Relaxed surfaces of SnTe2Sr (Pmn21)

Miller indices refer to the conventional cell with roughly a = 4.6 Å, b = 13.0 Å, c = 4.7 Å. A slab's termination, or an adsorbate's site, needn't be the most stable one. Unless it was free, the lattice is the bulk crystal's, which may come from another functional.

A (010) slab (2 Sn, 2 Sr and 4 Te atoms), relaxed in r2SCAN:
8
Lattice="4.6073 0 0 0 4.7011 0 0 0 25.4786" pbc="T T F"
Te 0 0.192 7.755
Sn 2.304 2.074 7.986
Sr 0 4.68 10.985
Te 2.304 2.315 11.053
Te 0 4.666 14.425
Sr 2.304 2.329 14.493
Sn 0 4.424 17.493
Te 2.304 2.542 17.724

A (101) slab (8 Sn, 8 Sr and 16 Te atoms), relaxed in r2SCAN with the first 16 atoms held:
32
Lattice="6.5824 0 0 0 13.2054 0 0 0 25.4985" pbc="T T F"
Sn 3.172 1.603 10.991
Sn 6.463 11.603 10.991
Te 3.242 4.899 11.059
Sr 6.538 4.919 11.064
Sr 3.247 8.287 11.064
Te 6.533 8.306 11.059
Te 0.112 1.563 11.217
Te 3.403 11.642 11.217
Sn 6.529 1.603 14.281
Te 0.017 4.899 14.35
Te 3.309 8.306 14.35
Sn 3.238 11.603 14.281
Sr 3.313 4.919 14.354
Sr 0.022 8.287 14.354
Te 3.47 1.563 14.508
Te 0.179 11.642 14.508
Te 6.539 4.889 7.7
Te 3.248 8.316 7.7
Sr 3.255 4.948 7.838
Sr 6.546 8.257 7.838
Te 3.427 1.607 7.995
Te 0.136 11.598 7.995
Sn 6.43 1.71 8.168
Sn 3.139 11.495 8.168
Te 0.202 1.616 17.401
Te 3.493 11.589 17.401
Sn 3.179 1.641 17.464
Sn 6.47 11.565 17.464
Sr 0.019 4.941 17.605
Sr 3.31 8.264 17.605
Te 3.304 4.919 17.698
Te 0.012 8.287 17.698

A (111) slab (8 Sn, 8 Sr and 16 Te atoms), relaxed in r2SCAN with the first 12 atoms held:
32
Lattice="6.5824 0 0 3.2248 13.6092 0 0 0 27.6262" pbc="T T F"
Sr 3.18 5.579 11.766
Te 6.467 5.561 11.757
Sr 6.471 8.847 12.58
Te 3.176 8.867 12.58
Sn 3.106 12.082 13.311
Te 6.628 12.066 13.54
Sn 3.172 1.583 14.086
Te 6.695 1.49 14.296
Te 3.242 4.766 14.95
Sr 6.538 4.783 14.959
Sr 3.247 8.051 15.773
Te 6.533 8.071 15.773
Te 6.655 3.229 7.841
Sn 3.01 3.458 7.983
Te 3.188 6.419 8.466
Sr 6.49 6.392 8.641
Te 6.464 9.698 9.33
Sr 3.18 9.66 9.463
Te 3.34 12.813 10.404
Sn 6.373 12.607 10.56
Sn 6.441 2.488 10.675
Te 3.346 2.435 10.755
Te 3.375 11.198 16.773
Sn 6.461 11.186 16.917
Te 3.425 0.849 17.079
Sn 6.43 0.966 17.198
Sr 3.238 3.978 18.087
Te 6.521 3.971 18.223
Sr 6.542 7.263 18.906
Te 3.241 7.223 19.055
Sn 3.063 10.191 19.551
Te 6.707 10.416 19.755
